Relaxed surfaces of MnTi3Co4 (Im-3m)

Miller indices refer to the conventional cell with roughly a = 5.9 Å. A slab's termination, or an adsorbate's site, needn't be the most stable one. Unless it was free, the lattice is the bulk crystal's, which may come from another functional.

A (110) slab (12 Co, 3 Mn and 9 Ti atoms, net moment 17.5 μB), relaxed in r2SCAN with the first 8 atoms held:
24
Lattice="5.1113 0 0 -1.7038 4.819 0 0 0 25.1334" pbc="T T F"
Co 0.852 1.205 11.523
Ti 3.408 1.205 11.523
Ti 0 3.614 11.523
Co 2.556 3.614 11.523
Mn 0 0 13.61
Co 2.556 0 13.61
Co -0.852 2.41 13.61
Ti 1.704 2.41 13.61
Ti 3.363 1.236 7.283
Ti 0.045 3.583 7.283
Co 0.83 1.173 7.537
Co 2.578 3.646 7.537
Ti 0 0 9.415
Co 2.556 0 9.422
Co -0.852 2.41 9.422
Mn 1.704 2.41 9.453
Co 0.836 1.183 15.681
Ti 3.406 1.206 15.738
Ti 0.002 3.613 15.738
Co 2.571 3.636 15.681
Co 2.556 0 17.64
Co -0.852 2.41 17.64
Mn 1.704 2.41 17.767
Ti 0 0 17.884

A (211) slab (20 Co, 5 Mn and 15 Ti atoms, net moment 30.6 μB), relaxed in r2SCAN with the first 16 atoms held:
40
Lattice="5.1113 0 0 0 8.3468 0 0 0 25.5428" pbc="T T F"
Ti 0 0 10.964
Co 2.556 0 10.964
Mn 0 4.173 10.964
Co 2.556 4.173 10.964
Co 0.852 2.087 12.169
Ti 3.408 2.087 12.169
Co 0.852 6.26 12.169
Ti 3.408 6.26 12.169
Mn 1.704 0 13.374
Co 4.259 0 13.374
Ti 1.704 4.173 13.374
Co 4.259 4.173 13.374
Ti 0 2.087 14.579
Co 2.556 2.087 14.579
Ti 0 6.26 14.579
Co 2.556 6.26 14.579
Ti 5.048 1.958 7.385
Ti 5.048 6.388 7.385
Co 2.472 2.046 7.591
Co 2.472 6.3 7.591
Ti 3.374 4.173 8.425
Co 0.815 4.173 8.509
Co 0.827 0 8.601
Mn 3.387 0 8.567
Ti 1.709 2.11 9.738
Co 4.282 2.086 9.744
Ti 1.709 6.236 9.738
Co 4.282 6.26 9.744
Co 0.856 0 15.739
Mn 3.381 4.173 15.744
Ti 3.397 0 15.816
Co 0.824 4.173 15.78
Co 4.272 2.138 16.919
Co 4.272 6.209 16.919
Ti 1.717 2.084 17.094
Ti 1.717 6.263 17.094
Co 2.546 0 17.97
Co 2.402 4.173 17.969
Mn 0.001 0 18.098
Ti 5.023 4.173 18.126

A (321) slab (28 Co, 7 Mn and 21 Ti atoms, net moment 41.7 μB), relaxed in r2SCAN with the first 24 atoms held:
56
Lattice="5.1113 0 0 -1.7038 12.7499 0 0 0 24.953" pbc="T T F"
Ti 1.704 5.009 10.505
Co 4.259 5.009 10.505
Co 0.852 11.384 10.505
Ti 3.408 11.384 10.505
Mn 0 2.732 11.293
Co 2.556 2.732 11.293
Co -0.852 9.107 11.293
Ti 1.704 9.107 11.293
Co 0.852 0.455 12.082
Ti 3.408 0.455 12.082
Ti 0 6.83 12.082
Co 2.556 6.83 12.082
Co 0.852 4.554 12.871
Ti 3.408 4.554 12.871
Mn 0 10.928 12.871
Co 2.556 10.928 12.871
Ti 1.704 2.277 13.66
Co 4.259 2.277 13.66
Co 0.852 8.652 13.66
Ti 3.408 8.652 13.66
Ti 0 0 14.448
Co 2.556 0 14.448
Co -0.852 6.375 14.448
Mn 1.704 6.375 14.448
Ti -0.073 1.316 7.398
Ti 1.802 7.752 7.428
Co 2.601 1.27 7.581
Co -0.664 7.625 7.6
Ti 0.013 5.435 8.07
Mn 1.716 11.781 8.156
Co 2.552 5.563 8.34
Co -0.867 11.922 8.332
Ti 3.351 3.221 8.802
Ti -0.031 9.601 8.779
Co 0.816 3.171 8.953
Co 2.543 9.513 9.002
Ti 1.71 0.92 9.706
Co 4.264 0.941 9.728
Co 0.876 7.29 9.727
Mn 3.443 7.293 9.775
Ti -0.02 4.103 15.238
Co 2.539 4.09 15.249
Co -0.82 10.489 15.203
Ti 1.706 10.481 15.272
Co 2.591 8.181 15.935
Co 0.858 1.841 15.97
Mn 3.421 1.811 16.026
Ti 0.06 8.154 16.173
Co 0.823 5.766 16.664
Co 2.606 12.298 16.663
Ti 3.337 5.98 16.86
Ti 0.013 12.37 16.883
Co 4.225 3.744 17.357
Co 0.827 10.132 17.385
Ti 1.775 3.504 17.531
Mn 3.424 10.011 17.498

A (111) slab (24 Co, 6 Mn and 18 Ti atoms, net moment 41.7 μB), relaxed in r2SCAN with the first 20 atoms held:
48
Lattice="8.3468 0 0 4.1734 7.2285 0 0 0 24.9226" pbc="T T F"
Co 4.173 2.41 10.758
Co 8.347 2.41 10.758
Co 6.26 6.024 10.758
Co 10.433 6.024 10.758
Mn 0 0 11.609
Ti 4.173 0 11.609
Ti 2.087 3.614 11.609
Ti 6.26 3.614 11.609
Co 2.087 1.205 12.461
Co 6.26 1.205 12.461
Co 4.173 4.819 12.461
Co 8.347 4.819 12.461
Mn 4.173 2.41 13.313
Ti 8.347 2.41 13.313
Ti 6.26 6.024 13.313
Ti 10.433 6.024 13.313
Co 0 0 14.165
Co 4.173 0 14.165
Co 2.087 3.614 14.165
Co 6.26 3.614 14.165
Co 6.263 1.18 7.614
Co 4.153 4.834 7.614
Ti 10.293 5.943 8.244
Mn 4.113 2.375 8.272
Ti 8.402 2.555 8.269
Ti 6.414 5.998 8.269
Co 12.501 7.218 8.972
Co 6.262 3.615 9.062
Co 10.419 3.623 9.159
Co 8.347 7.212 9.159
Ti 2.071 1.196 9.814
Ti 6.28 1.194 9.882
Ti 4.174 4.841 9.882
Mn 8.335 4.812 9.892
Ti 2.087 1.205 15.049
Mn 8.335 4.812 14.956
Ti 6.276 1.202 15.103
Ti 4.179 4.834 15.103
Co 10.377 5.991 15.743
Co 4.174 2.41 15.81
Co 8.36 2.469 15.846
Co 6.318 6.006 15.846
Ti 4.254 0.006 16.691
Ti 6.248 3.607 16.67
Ti 2.132 3.682 16.691
Mn 12.46 7.194 16.669
Co 2.081 1.201 17.328
Co 8.355 4.824 17.335
